Relaxed structures from a DFT study of Ta(N(CH3)2)5(NH3) adsorbed on N-terminated ε-TaN(10-11)

They can include metastable forms and reference structures, such as a clean host or a free molecule. Learned potentials proposed many of the starting structures, and made any amorphous part.

A slab (C10H33N90Ta85), relaxed in rev-vdW-DF2 with the first 98 atoms held:
218
Lattice="14.9646 0 0 -5.2147 13.088 0 0 0 30" pbc="T T F"
N 11.251 1.442 6
N 1.955 3.312 6
N 7.623 5.182 6
N -1.673 7.051 6
N 3.996 8.921 6
N 9.664 10.791 6
N 0.368 12.661 6
Ta 7.607 0.112 6.553
Ta 13.276 1.981 6.553
Ta 3.98 3.851 6.553
Ta 9.648 5.721 6.553
Ta 0.352 7.59 6.553
Ta 6.02 9.46 6.553
Ta -3.276 11.33 6.553
N 3.023 0.073 6.961
Ta 1.599 1.541 6.961
N 8.692 1.943 6.961
Ta 7.267 3.411 6.961
N -0.604 3.812 6.961
Ta -2.029 5.281 6.961
N 5.064 5.682 6.961
Ta 3.64 7.15 6.961
N 10.732 7.552 6.961
Ta 9.308 9.02 6.961
N 1.436 9.422 6.961
Ta 0.012 10.89 6.961
N 7.105 11.291 6.961
Ta 5.68 12.76 6.961
Ta 4.886 1.101 7.369
Ta 10.555 2.971 7.369
Ta 1.259 4.841 7.369
Ta 6.927 6.711 7.369
Ta -2.369 8.58 7.369
Ta 3.3 10.45 7.369
Ta 8.968 12.32 7.369
N -0.182 1.239 7.922
N 5.487 3.109 7.922
N 11.155 4.979 7.922
N 1.859 6.848 7.922
N 7.527 8.718 7.922
N -1.769 10.588 7.922
N 3.9 12.457 7.922
N 6.716 0.673 8.447
N 12.385 2.542 8.447
N 3.089 4.412 8.447
N 8.757 6.282 8.447
N -0.539 8.151 8.447
N 5.129 10.021 8.447
N -4.167 11.891 8.447
Ta 8.741 1.212 9
Ta -0.555 3.081 9
Ta 5.113 4.951 9
Ta 10.782 6.821 9
Ta 1.486 8.69 9
Ta 7.154 10.56 9
Ta -2.142 12.43 9
Ta 12.029 0.772 9.408
N 4.157 1.173 9.408
Ta 2.733 2.641 9.408
N 9.826 3.043 9.408
Ta 8.401 4.511 9.408
N 0.529 4.912 9.408
Ta -0.895 6.381 9.408
N 6.198 6.782 9.408
Ta 4.773 8.251 9.408
N -3.098 8.652 9.408
Ta 10.442 10.12 9.408
N 2.57 10.521 9.408
Ta 1.146 11.99 9.408
N 8.239 12.391 9.408
Ta 0.352 0.332 9.816
Ta 6.02 2.201 9.816
Ta 11.689 4.071 9.816
Ta 2.393 5.941 9.816
Ta 8.061 7.811 9.816
Ta -1.235 9.68 9.816
Ta 4.433 11.55 9.816
N 10.248 0.469 10.369
N 0.952 2.339 10.369
N 6.62 4.209 10.369
N 12.289 6.078 10.369
N 2.993 7.948 10.369
N 8.661 9.818 10.369
N -0.635 11.688 10.369
N 7.85 1.772 10.894
N -1.446 3.642 10.894
N 4.223 5.512 10.894
N 9.891 7.382 10.894
N 0.595 9.251 10.894
N 6.263 11.121 10.894
N -3.033 12.991 10.894
Ta 4.206 0.442 11.447
Ta 9.875 2.312 11.447
Ta 0.579 4.181 11.447
Ta 6.247 6.051 11.447
Ta -3.049 7.921 11.447
Ta 2.619 9.79 11.447
Ta 8.288 11.66 11.447
Ta 13.175 1.862 11.846
N 5.293 2.262 11.845
Ta 9.557 5.604 11.85
Ta 5.919 9.344 11.844
Ta 2.301 13.083 11.845
N 14.599 0.396 11.855
Ta 3.876 3.733 11.853
N 10.967 4.129 11.854
N 1.667 6.009 11.856
Ta 0.252 7.477 11.851
N 7.339 7.877 11.857
N -1.978 9.755 11.852
Ta -3.392 11.226 11.867
N 3.711 11.61 11.855
Ta 1.49 1.428 12.277
Ta 7.158 3.301 12.261
Ta 12.827 5.168 12.262
Ta 3.526 7.04 12.264
Ta 9.203 8.921 12.275
Ta -0.103 10.783 12.27
Ta 5.566 12.651 12.268
N 11.387 1.576 12.788
N 2.081 3.456 12.783
N 7.765 5.313 12.79
N -1.538 7.188 12.79
N 4.132 9.053 12.794
N 9.787 10.927 12.817
N 0.516 12.792 12.782
N 8.976 2.829 13.335
N -0.322 4.705 13.323
N 5.345 6.57 13.331
N 1.718 10.311 13.335
N 7.386 12.176 13.343
N 3.32 0.918 13.405
N 11.019 8.45 13.403
Ta 5.396 1.611 13.898
Ta 11.054 3.469 13.934
Ta 1.754 5.348 13.93
Ta 7.412 7.216 13.922
Ta -1.877 9.096 13.92
Ta 3.787 10.957 13.93
Ta 9.454 12.829 13.923
Ta 10.595 6.598 14.235
Ta 6.947 10.368 14.232
Ta 8.571 1.032 14.266
N 0.744 1.562 14.304
Ta -0.74 2.914 14.25
N 6.443 3.432 14.315
Ta 4.94 4.775 14.264
N 12.116 5.278 14.32
N 2.798 7.169 14.32
Ta 1.299 8.52 14.273
N 8.444 9.024 14.271
N -0.807 10.902 14.333
N 4.848 12.768 14.329
Ta -2.325 12.218 14.415
Ta 11.968 0.745 14.591
Ta 2.701 2.617 14.584
Ta 8.332 4.472 14.583
Ta -0.959 6.349 14.583
Ta 4.694 8.215 14.591
Ta 1.081 11.964 14.588
Ta 10.337 10.055 14.702
N 6.81 0.721 15.145
N 8.841 6.301 15.144
N 12.486 2.575 15.161
N 3.193 4.454 15.155
N -0.464 8.18 15.159
N 5.21 10.043 15.157
N -4.208 11.937 15.328
H 3.715 1.722 16.129
H 13.348 0.014 16.254
H 1.836 1.388 16.468
N -2.076 12.833 16.643
C 2.88 1.177 16.749
H -3.3 8.329 16.696
H -1.655 9.821 16.65
H 7.95 10.258 16.718
H 8.217 8.514 16.839
N 10.005 9.667 16.839
H -0.279 11.678 16.76
H 5.167 0.363 16.923
H 10.064 7.543 16.854
H -0.463 2.24 17.132
C 10.686 8.391 17.187
C 8.575 9.49 17.201
C -0.718 12.611 17.169
C 8.345 12.934 17.378
H 8.164 11.869 17.549
Ta -3.959 11.656 17.64
N -0.049 0.231 17.66
C -1.508 9.721 17.732
H 3.068 1.605 17.75
H 12.821 0.422 17.965
C -0.048 1.651 17.976
H -1.598 8.648 17.987
H -0.466 10.007 17.969
H 0.948 2.069 18.167
H 10.846 8.273 18.269
H 8.412 9.555 18.284
H -0.698 12.476 18.267
N -2.475 10.513 18.487
H -0.693 1.882 18.851
N 2.13 0.021 19.332
H 1.801 0.987 19.293
H 3.15 0.04 19.413
N 9.902 11.168 19.383
H 10.671 9.213 19.702
H 9.073 13.085 19.798
C -2.045 10.472 19.878
H -1.081 11.006 20.023
H 8.957 9.401 20.143
C 9.942 9.91 20.119
H -1.86 9.427 20.19
H 8.025 11.717 20.242
C 9.079 12.064 20.185
H -3.46 12.7 20.19
H -2.787 10.889 20.565
H 10.212 10.079 21.183
H 9.437 12.097 21.239

A slab (C10H33N90Ta85), relaxed in rev-vdW-DF2 with the first 98 atoms held:
218
Lattice="14.9646 0 0 -5.2147 13.088 0 0 0 30" pbc="T T F"
N 11.251 1.442 6
N 1.955 3.312 6
N 7.623 5.182 6
N -1.673 7.051 6
N 3.996 8.921 6
N 9.664 10.791 6
N 0.368 12.661 6
Ta 7.607 0.112 6.553
Ta 13.276 1.981 6.553
Ta 3.98 3.851 6.553
Ta 9.648 5.721 6.553
Ta 0.352 7.59 6.553
Ta 6.02 9.46 6.553
Ta -3.276 11.33 6.553
N 3.023 0.073 6.961
Ta 1.599 1.541 6.961
N 8.692 1.943 6.961
Ta 7.267 3.411 6.961
N -0.604 3.812 6.961
Ta -2.029 5.281 6.961
N 5.064 5.682 6.961
Ta 3.64 7.15 6.961
N 10.732 7.552 6.961
Ta 9.308 9.02 6.961
N 1.436 9.422 6.961
Ta 0.012 10.89 6.961
N 7.105 11.291 6.961
Ta 5.68 12.76 6.961
Ta 4.886 1.101 7.369
Ta 10.555 2.971 7.369
Ta 1.259 4.841 7.369
Ta 6.927 6.711 7.369
Ta -2.369 8.58 7.369
Ta 3.3 10.45 7.369
Ta 8.968 12.32 7.369
N -0.182 1.239 7.922
N 5.487 3.109 7.922
N 11.155 4.979 7.922
N 1.859 6.848 7.922
N 7.527 8.718 7.922
N -1.769 10.588 7.922
N 3.9 12.457 7.922
N 6.716 0.673 8.447
N 12.385 2.542 8.447
N 3.089 4.412 8.447
N 8.757 6.282 8.447
N -0.539 8.151 8.447
N 5.129 10.021 8.447
N -4.167 11.891 8.447
Ta 8.741 1.212 9
Ta -0.555 3.081 9
Ta 5.113 4.951 9
Ta 10.782 6.821 9
Ta 1.486 8.69 9
Ta 7.154 10.56 9
Ta -2.142 12.43 9
Ta 12.029 0.772 9.408
N 4.157 1.173 9.408
Ta 2.733 2.641 9.408
N 9.826 3.043 9.408
Ta 8.401 4.511 9.408
N 0.529 4.912 9.408
Ta -0.895 6.381 9.408
N 6.198 6.782 9.408
Ta 4.773 8.251 9.408
N -3.098 8.652 9.408
Ta 10.442 10.12 9.408
N 2.57 10.521 9.408
Ta 1.146 11.99 9.408
N 8.239 12.391 9.408
Ta 0.352 0.332 9.816
Ta 6.02 2.201 9.816
Ta 11.689 4.071 9.816
Ta 2.393 5.941 9.816
Ta 8.061 7.811 9.816
Ta -1.235 9.68 9.816
Ta 4.433 11.55 9.816
N 10.248 0.469 10.369
N 0.952 2.339 10.369
N 6.62 4.209 10.369
N 12.289 6.078 10.369
N 2.993 7.948 10.369
N 8.661 9.818 10.369
N -0.635 11.688 10.369
N 7.85 1.772 10.894
N -1.446 3.642 10.894
N 4.223 5.512 10.894
N 9.891 7.382 10.894
N 0.595 9.251 10.894
N 6.263 11.121 10.894
N -3.033 12.991 10.894
Ta 4.206 0.442 11.447
Ta 9.875 2.312 11.447
Ta 0.579 4.181 11.447
Ta 6.247 6.051 11.447
Ta -3.049 7.921 11.447
Ta 2.619 9.79 11.447
Ta 8.288 11.66 11.447
Ta 3.884 3.736 11.848
Ta 0.25 7.476 11.848
N 14.593 0.395 11.857
Ta 13.179 1.865 11.852
N 5.3 2.263 11.854
N 10.959 4.138 11.856
Ta 9.543 5.611 11.868
N 1.671 6.015 11.862
N 7.329 7.872 11.859
Ta 5.912 9.341 11.853
N -1.964 9.741 11.855
Ta -3.377 11.212 11.85
N 3.709 11.614 11.853
Ta 2.294 13.083 11.852
Ta 1.486 1.433 12.263
Ta 7.163 3.303 12.261
Ta 12.827 5.168 12.258
Ta 3.538 7.059 12.285
Ta 9.194 8.906 12.273
Ta -0.105 10.777 12.268
Ta 5.569 12.649 12.261
N 11.392 1.575 12.789
N 2.097 3.446 12.79
N 7.757 5.32 12.805
N -1.531 7.181 12.795
N 4.124 9.058 12.803
N 9.798 10.925 12.79
N 0.507 12.789 12.796
N 3.301 0.961 13.331
N 8.97 2.826 13.338
N -0.324 4.699 13.335
N 11.017 8.432 13.344
N 1.711 10.309 13.333
N 7.386 12.184 13.329
N 5.348 6.581 13.409
Ta 5.379 1.597 13.927
Ta 11.039 3.466 13.923
Ta 1.742 5.344 13.925
Ta 7.43 7.183 13.93
Ta -1.881 9.071 13.93
Ta 3.799 10.948 13.92
Ta 9.464 12.824 13.931
Ta 4.943 4.744 14.242
Ta 6.977 10.374 14.233
Ta 8.564 1.024 14.26
N 0.761 1.56 14.317
Ta -0.737 2.907 14.272
N 6.435 3.392 14.286
N 12.096 5.277 14.282
Ta 10.626 6.643 14.28
N 2.753 7.167 14.284
Ta 1.28 8.521 14.27
N 8.471 9.005 14.323
N -0.82 10.896 14.326
Ta -2.315 12.252 14.26
N 4.854 12.767 14.315
Ta 11.954 0.742 14.588
Ta 2.66 2.608 14.588
Ta 8.326 4.45 14.616
Ta -0.999 6.335 14.61
Ta 10.376 10.083 14.615
Ta 1.077 11.954 14.595
Ta 4.642 8.204 14.788
N 3.186 4.432 15.14
N 5.245 10.076 15.125
N -4.062 11.941 15.138
N 6.811 0.697 15.159
N 12.467 2.571 15.162
N -0.466 8.166 15.173
N 8.9 6.343 15.33
H 7.152 3.615 16.462
H 9.037 3.664 16.509
H 7.718 8.548 16.494
H -3.69 9.715 16.481
H 9.38 9.692 16.602
H 12.927 5.085 16.7
H 3.329 6.053 16.69
N 4.313 7.941 16.791
H -2.513 6.817 16.977
C 8.065 3.762 17.091
H 6.676 7.484 17.121
C 10.343 9.561 17.15
N 7.573 7.956 17.327
H 11.502 3.307 17.42
C 12.429 5.802 17.401
C 3.479 6.892 17.376
H 5.137 9.792 17.42
Ta 9.36 6.5 17.604
H 8.093 2.847 17.719
N 11.06 5.373 17.666
H 2.484 7.296 17.653
N 10.454 8.275 17.762
C 4.495 8.988 17.796
N 8.015 4.981 17.865
H 10.393 10.406 17.862
H 5.907 4.956 17.974
H 7.399 8.582 18.122
H 3.517 9.432 18.071
C 11.121 4.003 18.189
H -1.928 5.787 18.327
H 3.942 6.505 18.306
H -2.493 8.603 18.347
H 10.139 3.659 18.531
C 6.788 4.998 18.646
H 4.925 8.564 18.727
C 11.488 8.37 18.798
H 11.811 3.961 19.054
H 6.726 5.912 19.248
H 6.721 4.122 19.321
H 11.568 7.434 19.36
H 11.257 9.185 19.51
N 9.034 6.798 19.615
H 8.871 8.907 19.584
H 9.218 4.76 20.149
C 8.707 8.055 20.258
C 9.065 5.741 20.612
H 7.649 8.08 20.603
H 8.128 5.698 21.205
H 9.329 8.222 21.16
H 9.89 5.912 21.332

A slab (C10H33N90Ta85), relaxed in rev-vdW-DF2 with the first 98 atoms held:
218
Lattice="14.9646 0 0 -5.2147 13.088 0 0 0 30" pbc="T T F"
N 11.251 1.442 6
N 1.955 3.312 6
N 7.623 5.182 6
N -1.673 7.051 6
N 3.996 8.921 6
N 9.664 10.791 6
N 0.368 12.661 6
Ta 7.607 0.112 6.553
Ta 13.276 1.981 6.553
Ta 3.98 3.851 6.553
Ta 9.648 5.721 6.553
Ta 0.352 7.59 6.553
Ta 6.02 9.46 6.553
Ta -3.276 11.33 6.553
N 3.023 0.073 6.961
Ta 1.599 1.541 6.961
N 8.692 1.943 6.961
Ta 7.267 3.411 6.961
N -0.604 3.812 6.961
Ta -2.029 5.281 6.961
N 5.064 5.682 6.961
Ta 3.64 7.15 6.961
N 10.732 7.552 6.961
Ta 9.308 9.02 6.961
N 1.436 9.422 6.961
Ta 0.012 10.89 6.961
N 7.105 11.291 6.961
Ta 5.68 12.76 6.961
Ta 4.886 1.101 7.369
Ta 10.555 2.971 7.369
Ta 1.259 4.841 7.369
Ta 6.927 6.711 7.369
Ta -2.369 8.58 7.369
Ta 3.3 10.45 7.369
Ta 8.968 12.32 7.369
N -0.182 1.239 7.922
N 5.487 3.109 7.922
N 11.155 4.979 7.922
N 1.859 6.848 7.922
N 7.527 8.718 7.922
N -1.769 10.588 7.922
N 3.9 12.457 7.922
N 6.716 0.673 8.447
N 12.385 2.542 8.447
N 3.089 4.412 8.447
N 8.757 6.282 8.447
N -0.539 8.151 8.447
N 5.129 10.021 8.447
N -4.167 11.891 8.447
Ta 8.741 1.212 9
Ta -0.555 3.081 9
Ta 5.113 4.951 9
Ta 10.782 6.821 9
Ta 1.486 8.69 9
Ta 7.154 10.56 9
Ta -2.142 12.43 9
Ta 12.029 0.772 9.408
N 4.157 1.173 9.408
Ta 2.733 2.641 9.408
N 9.826 3.043 9.408
Ta 8.401 4.511 9.408
N 0.529 4.912 9.408
Ta -0.895 6.381 9.408
N 6.198 6.782 9.408
Ta 4.773 8.251 9.408
N -3.098 8.652 9.408
Ta 10.442 10.12 9.408
N 2.57 10.521 9.408
Ta 1.146 11.99 9.408
N 8.239 12.391 9.408
Ta 0.352 0.332 9.816
Ta 6.02 2.201 9.816
Ta 11.689 4.071 9.816
Ta 2.393 5.941 9.816
Ta 8.061 7.811 9.816
Ta -1.235 9.68 9.816
Ta 4.433 11.55 9.816
N 10.248 0.469 10.369
N 0.952 2.339 10.369
N 6.62 4.209 10.369
N 12.289 6.078 10.369
N 2.993 7.948 10.369
N 8.661 9.818 10.369
N -0.635 11.688 10.369
N 7.85 1.772 10.894
N -1.446 3.642 10.894
N 4.223 5.512 10.894
N 9.891 7.382 10.894
N 0.595 9.251 10.894
N 6.263 11.121 10.894
N -3.033 12.991 10.894
Ta 4.206 0.442 11.447
Ta 9.875 2.312 11.447
Ta 0.579 4.181 11.447
Ta 6.247 6.051 11.447
Ta -3.049 7.921 11.447
Ta 2.619 9.79 11.447
Ta 8.288 11.66 11.447
Ta 9.544 5.607 11.847
N 1.662 6.005 11.845
Ta 5.919 9.345 11.849
Ta -3.376 11.211 11.85
N 14.592 0.396 11.856
Ta 13.181 1.87 11.858
N 5.296 2.263 11.86
Ta 3.885 3.734 11.851
N 10.967 4.143 11.862
Ta 0.24 7.475 11.854
N 7.336 7.878 11.859
N -1.961 9.745 11.858
N 3.706 11.612 11.86
Ta 2.294 13.084 11.851
Ta 1.488 1.428 12.265
Ta 7.155 3.3 12.267
Ta 12.833 5.183 12.275
Ta 3.53 7.039 12.264
Ta 9.197 8.915 12.268
Ta -0.097 10.777 12.261
Ta 5.564 12.647 12.268
N 11.389 1.574 12.797
N 2.096 3.442 12.787
N 7.759 5.316 12.796
N -1.55 7.187 12.801
N 4.136 9.053 12.795
N 9.805 10.925 12.799
N 0.509 12.796 12.793
N 3.3 0.951 13.333
N 8.97 2.827 13.334
N 5.346 6.567 13.337
N 11.011 8.441 13.345
N 1.717 10.306 13.337
N 7.382 12.181 13.332
N -0.311 4.699 13.382
Ta 5.373 1.6 13.937
Ta 11.036 3.478 13.932
Ta 1.773 5.338 13.908
Ta 7.412 7.215 13.933
Ta -1.877 9.068 13.927
Ta 3.781 10.949 13.938
Ta 9.459 12.818 13.929
Ta 1.308 8.497 14.243
Ta 8.556 1.032 14.275
N 0.771 1.55 14.322
Ta -0.741 2.883 14.275
N 6.43 3.424 14.323
Ta 4.936 4.774 14.277
N 12.059 5.293 14.272
Ta 10.588 6.641 14.253
N 2.811 7.152 14.322
N 8.455 9.034 14.294
Ta 6.965 10.388 14.27
N -0.816 10.883 14.291
Ta -2.314 12.239 14.262
N 4.841 12.769 14.326
Ta 11.956 0.735 14.591
Ta 2.66 2.608 14.587
Ta 8.326 4.479 14.594
Ta 4.698 8.219 14.598
Ta 10.365 10.071 14.629
Ta 1.052 11.95 14.608
Ta -0.966 6.287 14.727
N -4.072 11.938 15.136
N 6.803 0.705 15.154
N 12.463 2.562 15.159
N 3.173 4.439 15.162
N 8.842 6.308 15.166
N -0.428 8.197 15.174
N 5.215 10.045 15.166
H 9.959 8.773 16.388
N -1.096 5.456 16.591
H 0.191 10.355 16.579
H 11.85 4.842 16.72
H -1.05 8.689 16.838
H 9.713 10.586 16.83
H 0.939 5.977 16.915
H 0.888 12.027 16.898
H 1.121 0.804 16.978
C 9.764 9.543 17.206
H 2.839 0.478 17.297
C 12.754 4.899 17.338
C 0.402 11.115 17.347
C 0.096 5.499 17.435
H 8.744 9.281 17.548
H 12.983 3.877 17.696
H 0.42 4.477 17.718
C 1.845 0.518 17.762
N -1.411 8.764 17.826
H -1.989 7.922 17.924
H 9.169 12.622 17.903
H 10.878 7.289 18.011
H 1.187 10.712 18.02
N -0.789 11.507 18.069
H 4.969 0.471 18.242
H 12.539 5.518 18.236
N 10.759 9.406 18.242
N -3.744 12.312 18.338
H -0.106 6.056 18.376
H -0.592 8.617 18.43
Ta -2.607 10.671 18.42
H 1.842 1.303 18.545
C 10.687 8.057 18.79
C 9.823 12.387 18.767
C -0.499 12.695 18.884
H 9.673 7.854 19.182
H 9.491 11.444 19.216
H 14.908 0.109 19.509
H -1.359 12.969 19.512
H 11.408 7.927 19.61
H 0.363 12.501 19.551
H -0.277 10.113 20.282
N -2.388 10.252 20.349
H 10.516 10.294 20.807
C -1.101 10.071 21.006
C -3.478 10.258 21.315
H -1.064 9.093 21.523
H -0.925 10.853 21.769
H -3.446 9.346 21.94
H -3.404 11.13 21.993

A slab (C10H33N90Ta85), relaxed in rev-vdW-DF2 with the first 98 atoms held:
218
Lattice="14.9646 0 0 -5.2147 13.088 0 0 0 30" pbc="T T F"
N 11.251 1.442 6
N 1.955 3.312 6
N 7.623 5.182 6
N -1.673 7.051 6
N 3.996 8.921 6
N 9.664 10.791 6
N 0.368 12.661 6
Ta 7.607 0.112 6.553
Ta 13.276 1.981 6.553
Ta 3.98 3.851 6.553
Ta 9.648 5.721 6.553
Ta 0.352 7.59 6.553
Ta 6.02 9.46 6.553
Ta -3.276 11.33 6.553
N 3.023 0.073 6.961
Ta 1.599 1.541 6.961
N 8.692 1.943 6.961
Ta 7.267 3.411 6.961
N -0.604 3.812 6.961
Ta -2.029 5.281 6.961
N 5.064 5.682 6.961
Ta 3.64 7.15 6.961
N 10.732 7.552 6.961
Ta 9.308 9.02 6.961
N 1.436 9.422 6.961
Ta 0.012 10.89 6.961
N 7.105 11.291 6.961
Ta 5.68 12.76 6.961
Ta 4.886 1.101 7.369
Ta 10.555 2.971 7.369
Ta 1.259 4.841 7.369
Ta 6.927 6.711 7.369
Ta -2.369 8.58 7.369
Ta 3.3 10.45 7.369
Ta 8.968 12.32 7.369
N -0.182 1.239 7.922
N 5.487 3.109 7.922
N 11.155 4.979 7.922
N 1.859 6.848 7.922
N 7.527 8.718 7.922
N -1.769 10.588 7.922
N 3.9 12.457 7.922
N 6.716 0.673 8.447
N 12.385 2.542 8.447
N 3.089 4.412 8.447
N 8.757 6.282 8.447
N -0.539 8.151 8.447
N 5.129 10.021 8.447
N -4.167 11.891 8.447
Ta 8.741 1.212 9
Ta -0.555 3.081 9
Ta 5.113 4.951 9
Ta 10.782 6.821 9
Ta 1.486 8.69 9
Ta 7.154 10.56 9
Ta -2.142 12.43 9
Ta 12.029 0.772 9.408
N 4.157 1.173 9.408
Ta 2.733 2.641 9.408
N 9.826 3.043 9.408
Ta 8.401 4.511 9.408
N 0.529 4.912 9.408
Ta -0.895 6.381 9.408
N 6.198 6.782 9.408
Ta 4.773 8.251 9.408
N -3.098 8.652 9.408
Ta 10.442 10.12 9.408
N 2.57 10.521 9.408
Ta 1.146 11.99 9.408
N 8.239 12.391 9.408
Ta 0.352 0.332 9.816
Ta 6.02 2.201 9.816
Ta 11.689 4.071 9.816
Ta 2.393 5.941 9.816
Ta 8.061 7.811 9.816
Ta -1.235 9.68 9.816
Ta 4.433 11.55 9.816
N 10.248 0.469 10.369
N 0.952 2.339 10.369
N 6.62 4.209 10.369
N 12.289 6.078 10.369
N 2.993 7.948 10.369
N 8.661 9.818 10.369
N -0.635 11.688 10.369
N 7.85 1.772 10.894
N -1.446 3.642 10.894
N 4.223 5.512 10.894
N 9.891 7.382 10.894
N 0.595 9.251 10.894
N 6.263 11.121 10.894
N -3.033 12.991 10.894
Ta 4.206 0.442 11.447
Ta 9.875 2.312 11.447
Ta 0.579 4.181 11.447
Ta 6.247 6.051 11.447
Ta -3.049 7.921 11.447
Ta 2.619 9.79 11.447
Ta 8.288 11.66 11.447
Ta 13.18 1.862 11.847
N 5.293 2.263 11.845
Ta 9.556 5.605 11.849
Ta 5.916 9.344 11.844
Ta 2.3 13.083 11.842
N 14.599 0.395 11.861
Ta 3.875 3.733 11.854
N 10.966 4.131 11.856
N 1.666 6.008 11.856
Ta 0.251 7.477 11.851
N 7.337 7.88 11.856
N -1.975 9.753 11.86
Ta -3.388 11.223 11.868
N 3.71 11.61 11.855
Ta 1.489 1.428 12.275
Ta 7.159 3.304 12.26
Ta 12.825 5.168 12.263
Ta 3.526 7.039 12.264
Ta 9.203 8.923 12.276
Ta -0.105 10.781 12.272
Ta 5.567 12.647 12.262
N 11.393 1.575 12.788
N 2.083 3.453 12.787
N 7.766 5.317 12.787
N -1.537 7.189 12.791
N 4.13 9.052 12.793
N 9.802 10.93 12.831
N 0.516 12.793 12.784
N 8.976 2.834 13.33
N -0.324 4.7 13.327
N 5.344 6.57 13.333
N 1.716 10.315 13.335
N 7.387 12.179 13.327
N 3.316 0.92 13.397
N 11.009 8.454 13.38
Ta 5.395 1.613 13.898
Ta 11.049 3.473 13.935
Ta 1.753 5.346 13.929
Ta 7.409 7.214 13.921
Ta -1.886 9.085 13.933
Ta 3.784 10.954 13.929
Ta 9.465 12.823 13.933
Ta 10.606 6.623 14.244
Ta 6.938 10.385 14.232
Ta 8.578 1.035 14.257
N 0.745 1.558 14.3
Ta -0.743 2.908 14.261
N 6.443 3.436 14.313
Ta 4.938 4.774 14.267
N 12.113 5.282 14.324
N 2.798 7.166 14.319
Ta 1.302 8.519 14.267
N 8.431 9.035 14.281
N -0.806 10.887 14.335
N 4.856 12.764 14.325
Ta -2.299 12.226 14.403
Ta 11.957 0.739 14.582
Ta 2.69 2.613 14.594
Ta 8.333 4.48 14.585
Ta -0.96 6.345 14.582
Ta 4.693 8.216 14.592
Ta 1.075 11.965 14.594
Ta 10.302 10.06 14.724
N 6.826 0.729 15.128
N 8.849 6.307 15.137
N 12.479 2.562 15.164
N 3.189 4.448 15.155
N -0.455 8.179 15.152
N 5.199 10.044 15.159
N -4.137 11.912 15.374
H 3.614 1.691 16.203
H -0.16 0.586 16.511
H 1.772 1.211 16.459
H -3.186 8.188 16.721
H 8.424 8.214 16.697
H 7.574 10.209 16.655
H 8.529 11.721 16.667
H -0.089 11.777 16.691
N -1.983 12.76 16.651
H 5.198 0.495 16.753
C 2.814 1.077 16.783
N 9.677 9.918 16.85
C 8.461 10.72 17.093
C -0.577 12.7 17.087
H 10.053 7.818 17.227
H -0.102 9.514 17.229
C 9.265 8.567 17.312
H -1.64 7.721 17.419
C 14.617 0.68 17.585
C -2.527 8.351 17.587
H 13.522 0.573 17.741
N -2.141 9.749 17.713
Ta -3.461 11.363 17.684
H 2.909 1.479 17.8
H -0.092 1.713 17.898
C -0.726 9.756 18.108
H 8.221 10.802 18.176
H -0.494 12.623 18.181
H 8.896 8.582 18.356
N -4.812 12.787 18.355
H -3.021 7.955 18.504
H -0.418 10.716 18.52
H -0.523 8.979 18.87
H 10.696 9.121 19.312
H 2.257 0.911 19.413
N 10.505 10.121 19.424
N -2.415 11.949 19.424
H 9.488 10.226 19.454
C 9.691 12.907 19.734
H 3.968 0.615 19.828
H 8.67 12.484 19.845
C 2.934 0.222 19.927
H -0.133 0.88 20.037
H -1.967 10.009 20.18
H -4.093 10.402 20.335
H -4.603 12.406 20.439
C -1.92 11.065 20.467
H -0.867 11.285 20.738
H 2.692 0.271 21.008
H -2.495 11.196 21.415
